Relaxed surfaces of Ba3Nb8O13 (I4/mmm)

Miller indices refer to the conventional cell with roughly a = 4.2 Å, c = 37.9 Å. A slab's termination, or an adsorbate's site, needn't be the most stable one. Unless it was free, the lattice is the bulk crystal's, which may come from another functional.

A (001) slab (3 Ba, 8 Nb and 13 O atoms), relaxed in r2SCAN+rVV10:
24
Lattice="4.1808 0 0 0 4.1808 0 0 0 32.2294" pbc="T T F"
O 0 0 7.934
Ba 2.09 2.09 8.068
O 2.09 0 9.899
O 0 2.09 9.899
Nb 0 0 9.978
Nb 2.09 0 12.027
Nb 0 2.09 12.027
O 2.09 2.09 12.013
Nb 0 0 14.04
O 2.09 0 14.133
O 0 2.09 14.133
O 0 0 16.115
Ba 2.09 2.09 16.115
O 2.09 0 18.097
O 0 2.09 18.097
Nb 0 0 18.19
Nb 2.09 0 20.202
Nb 0 2.09 20.202
O 2.09 2.09 20.217
Nb 0 0 22.251
O 2.09 0 22.33
O 0 2.09 22.33
Ba 2.09 2.09 24.161
O 0 0 24.295

A (101) slab (9 Ba, 24 Nb and 39 O atoms), relaxed in r2SCAN+rVV10 with the first 26 atoms held:
72
Lattice="4.1808 0 0 -2.0904 19.0075 0 0 0 27.9803" pbc="T T F"
Ba 2.09 7.339 11.769
O 2.09 9.923 12.055
O 0 11.92 12.276
Nb 2.09 12 12.285
Nb 0 14.021 12.509
Nb 2.09 16.027 12.731
O 0 16.117 12.741
O 2.09 18.088 12.959
Nb 0 1.141 13.187
O 2.09 1.052 13.177
Nb 2.09 3.148 13.409
Nb 0 5.168 13.632
O 2.09 5.248 13.641
O 0 7.245 13.862
Ba 0 9.829 14.148
O 2.09 11.69 14.354
O 0 13.79 14.586
Nb 2.09 13.791 14.587
O 2.09 15.887 14.818
Ba 0 17.858 15.037
O 0 0.822 15.255
Nb 0 2.918 15.487
O 2.09 2.919 15.487
O 0 5.018 15.719
Ba 2.09 6.879 15.925
O 2.09 9.463 16.211
O 0 12.577 7.878
O 2.09 10.59 8.192
Nb 2.09 12.456 8.199
Nb 0 14.571 8.428
O 0 16.643 8.441
Nb 2.09 16.546 8.644
O 2.09 1.554 8.848
O 2.09 18.563 8.895
Nb 0 1.57 9.084
Nb 2.09 3.583 9.301
O 2.09 5.668 9.299
Nb 0 5.645 9.565
Ba 0 10.11 9.788
O 0 7.56 9.998
O 2.09 12.239 10.179
O 0 14.299 10.413
Nb 2.09 14.311 10.368
O 2.09 16.403 10.643
Ba 0 18.33 10.846
O 0 1.264 11.057
Nb 0 3.359 11.248
O 2.09 3.367 11.298
O 0 5.425 11.536
O 0 11.469 16.393
Nb 2.09 11.566 16.468
Nb 0 13.556 16.729
Nb 2.09 15.534 16.947
O 0 15.664 16.872
O 2.09 17.611 17.189
O 2.09 0.577 17.302
Nb 0 0.681 17.395
Nb 2.09 2.662 17.619
Nb 0 4.665 17.808
O 2.09 4.779 17.779
O 0 6.798 18.183
Ba 0 9.523 18.247
O 2.09 11.231 18.456
Nb 2.09 13.35 18.653
O 0 13.304 18.769
O 2.09 15.417 18.952
Ba 0 17.392 19.063
O 0 0.35 19.39
Nb 0 2.405 19.541
O 2.09 2.462 19.674
O 0 4.504 19.86
Ba 2.09 6.012 20.06

A (103) slab (9 Ba, 24 Nb and 39 O atoms), relaxed in r2SCAN+rVV10 with the first 29 atoms held:
72
Lattice="4.1808 0 0 -2.0904 19.9058 0 0 0 28.9117" pbc="T T F"
Nb 0 1.862 12.418
O 2.09 1.938 12.443
O 0 8.748 12.501
Nb 2.09 8.824 12.526
Ba 0 15.296 12.472
O 0 3.845 13.076
O 2.09 17.178 13.097
Nb 0 10.754 13.167
Nb 2.09 12.67 13.803
O 0 12.755 13.831
O 0 19.181 13.761
Nb 2.09 19.18 13.761
Ba 0 6.313 13.895
O 0 1.28 14.427
O 2.09 8.089 14.485
O 2.09 14.637 14.456
Ba 2.09 3.056 15.017
O 0 16.52 15.081
Nb 2.09 16.605 15.109
O 0 10.094 15.15
Nb 2.09 10.095 15.151
Nb 0 18.521 15.745
O 2.09 5.524 15.836
O 2.09 12.096 15.815
Nb 0 0.545 16.386
O 2.09 0.621 16.411
Ba 0 13.979 16.44
O 0 7.431 16.469
Nb 2.09 7.507 16.494
O 2.09 8.249 8.288
O 0 10.214 8.444
Nb 2.09 10.127 8.617
Ba 0 16.917 8.695
O 2.09 18.561 9.141
Nb 0 12.14 9.255
O 0 14.212 9.667
O 2.09 0.647 9.775
Ba 0 7.753 9.845
Nb 0 0.616 9.899
Nb 2.09 13.959 9.857
O 2.09 16.02 10.205
O 0 2.624 10.501
O 2.09 9.515 10.533
Ba 2.09 4.204 11.135
Nb 2.09 11.496 11.14
O 0 17.838 11.128
Nb 2.09 18.001 11.11
O 0 11.452 11.155
Nb 0 19.871 11.727
O 2.09 6.787 11.798
O 2.09 13.508 11.831
O 0 2.592 17.074
O 2.09 15.835 17.09
Nb 0 9.411 17.21
O 0 11.448 17.74
Ba 0 5.144 17.759
Nb 2.09 17.814 17.785
O 0 17.852 17.752
Nb 2.09 11.479 17.968
O 2.09 13.41 18.301
O 2.09 6.665 18.408
O 2.09 19.803 18.38
Nb 2.09 8.624 18.971
Nb 2.09 15.315 19.02
Ba 2.09 1.677 19.078
O 0 8.618 19.09
O 0 15.178 19.238
O 2.09 10.582 19.571
Nb 0 17.206 19.653
Nb 2.09 19.206 20.284
O 0 19.13 20.485
O 0 1.195 20.592

A (114) slab (12 Ba, 32 Nb and 52 O atoms), relaxed in r2SCAN+rVV10:
96
Lattice="5.9125 0 0 2.9563 19.7958 0 0 0 26.709" pbc="T T F"
O 5.913 14.037 7.936
O 2.956 6.896 8.184
O 1.486 0.676 8.333
O 4.427 0.676 8.333
Nb 2.956 5.027 8.446
O 2.956 18.062 8.739
Ba 5.913 6.915 8.802
O 4.445 11.623 8.795
O 7.38 11.623 8.795
Nb 1.45 2.521 8.891
Nb 4.463 2.521 8.891
Nb 2.956 16.206 8.996
Ba 5.913 18.428 8.955
Nb 4.528 13.55 9.194
Nb 7.297 13.55 9.194
Ba 2.956 9.625 9.4
Nb 5.913 0.304 9.643
O 1.493 4.656 9.612
O 4.42 4.656 9.612
O 5.913 9.184 9.701
O 4.487 15.692 9.946
O 7.338 15.692 9.946
Nb 5.913 11.249 10.084
O 2.956 2.21 10.32
O 2.956 13.244 10.682
Nb 5.913 4.07 10.939
O 4.444 19.472 11.075
O 7.381 19.472 11.075
Nb 5.913 15.124 11.314
O 5.913 6.118 11.482
O 4.419 10.771 11.543
O 7.406 10.771 11.543
Nb 1.447 1.699 11.717
Nb 4.466 1.699 11.717
Ba 2.956 5.922 11.717
O 5.913 17.14 11.971
Nb 4.424 12.804 12.082
Nb 7.401 12.804 12.082
Ba 2.956 17.196 12.127
O 1.478 3.708 12.369
O 4.435 3.708 12.369
O 2.956 8.404 12.384
Ba 5.913 8.589 12.361
Nb 5.913 19.151 12.544
O 4.428 14.792 12.755
O 7.397 14.792 12.755
Nb 2.956 10.444 12.964
O 5.913 1.25 13.158
O 5.913 12.365 13.551
Nb 2.956 3.171 13.745
O 4.441 18.619 13.954
O 7.384 18.619 13.954
Nb 2.956 14.259 14.165
Ba 5.913 5.026 14.348
O 2.956 5.211 14.325
O 4.435 9.908 14.34
O 7.391 9.908 14.34
Nb 1.489 0.811 14.627
Nb 4.424 0.811 14.627
Ba 5.913 16.214 14.582
O 2.956 16.271 14.738
Ba 2.956 7.693 14.992
Nb 4.466 11.916 14.992
Nb 7.359 11.916 14.992
O 1.493 2.844 15.166
O 4.419 2.844 15.166
O 5.913 7.497 15.227
Nb 2.956 18.287 15.395
O 4.424 13.939 15.633
O 7.401 13.939 15.633
Nb 5.913 9.545 15.77
O 2.956 0.371 16.027
O 2.956 11.406 16.389
Nb 5.913 2.366 16.625
O 4.382 17.719 16.763
O 7.443 17.719 16.763
O 5.913 4.431 17.008
O 1.493 8.959 17.097
O 4.42 8.959 17.097
Nb 5.913 13.311 17.066
Ba 2.956 3.99 17.309
Nb 1.384 0.065 17.515
Nb 4.528 0.065 17.515
Nb 5.913 17.204 17.713
Nb 4.463 11.094 17.818
Nb 7.362 11.094 17.818
Ba 2.956 14.983 17.754
O 1.467 1.992 17.913
O 4.445 1.992 17.913
Ba 5.913 6.7 17.907
O 5.913 15.349 17.969
Nb 2.956 8.588 18.263
O 4.427 12.939 18.376
O 7.398 12.939 18.376
O 2.956 6.719 18.525
O 2.956 19.374 18.773

A (114) slab (12 Ba, 32 Nb and 52 O atoms), relaxed in r2SCAN+rVV10:
96
Lattice="5.9125 0 0 2.9563 19.7958 0 0 0 27.4616" pbc="T T F"
O 2.956 2.169 7.902
O 5.913 6.067 8.335
O 4.426 19.525 8.738
O 7.399 19.525 8.738
Nb 5.913 4.312 8.938
Ba 2.956 6.113 9.142
O 4.418 10.795 9.14
O 7.407 10.795 9.14
Nb 1.571 1.643 9.153
Nb 4.342 1.643 9.153
O 5.912 17.093 9.213
Nb 5.913 15.191 9.277
Ba 2.956 17.489 9.349
Nb 4.422 12.647 9.688
Nb 7.404 12.647 9.688
Ba 5.913 8.766 9.781
O 1.534 3.777 9.919
O 4.378 3.777 9.919
Nb 5.913 19.166 10.002
O 2.956 8.343 10.07
O 4.403 14.802 10.33
O 7.422 14.802 10.33
Nb 2.956 10.411 10.497
O 5.913 1.305 10.642
O 5.913 12.377 11.119
Nb 2.956 3.177 11.297
O 4.432 18.569 11.467
O 7.393 18.569 11.467
Nb 2.956 14.248 11.705
O 2.956 5.237 11.865
O 4.457 9.907 11.913
O 7.368 9.907 11.913
Nb 1.463 0.815 12.031
Nb 4.45 0.815 12.031
Ba 5.913 5.055 12.131
O 2.956 16.242 12.342
Nb 4.397 11.925 12.525
Nb 7.428 11.925 12.525
Ba 5.913 16.306 12.457
O 1.483 2.812 12.72
O 4.429 2.812 12.72
O 5.913 7.55 12.735
Ba 2.956 7.713 12.744
Nb 2.956 18.256 12.91
O 4.444 13.929 13.141
O 7.381 13.929 13.141
Nb 5.913 9.581 13.349
O 2.956 0.376 13.492
O 2.956 11.474 13.969
Nb 5.913 2.268 14.112
O 4.425 17.715 14.321
O 7.4 17.715 14.321
Nb 5.913 13.389 14.551
Ba 2.956 4.136 14.717
O 5.913 4.299 14.727
O 1.483 9.038 14.741
O 4.429 9.038 14.741
Nb 4.472 19.719 14.937
Nb 7.353 19.719 14.937
Ba 2.956 15.339 15.005
O 5.913 15.403 15.12
Ba 5.913 6.795 15.33
Nb 4.45 11.034 15.431
Nb 7.375 11.034 15.431
O 1.455 1.942 15.548
O 4.457 1.942 15.549
O 2.956 6.612 15.597
Nb 5.913 17.397 15.757
O 4.436 13.076 15.994
O 7.389 13.076 15.994
Nb 2.956 8.672 16.164
O 2.956 19.267 16.343
O 5.913 10.544 16.819
Nb 2.956 1.438 16.965
O 4.465 16.843 17.132
O 7.36 16.843 17.132
O 2.956 3.506 17.391
O 1.534 8.072 17.543
O 4.379 8.072 17.543
Nb 2.956 12.479 17.459
Ba 5.913 3.083 17.68
Nb 4.447 18.998 17.774
Nb 7.378 18.998 17.774
Ba 5.913 14.156 18.112
O 2.956 14.552 18.248
Nb 2.956 16.454 18.184
O 1.495 1.054 18.321
O 4.418 1.054 18.321
Ba 2.956 5.736 18.32
Nb 1.571 10.206 18.309
Nb 4.342 10.206 18.309
Nb 5.913 7.537 18.524
O 4.443 12.119 18.723
O 7.382 12.119 18.723
O 5.912 5.782 19.127
O 2.956 9.68 19.56
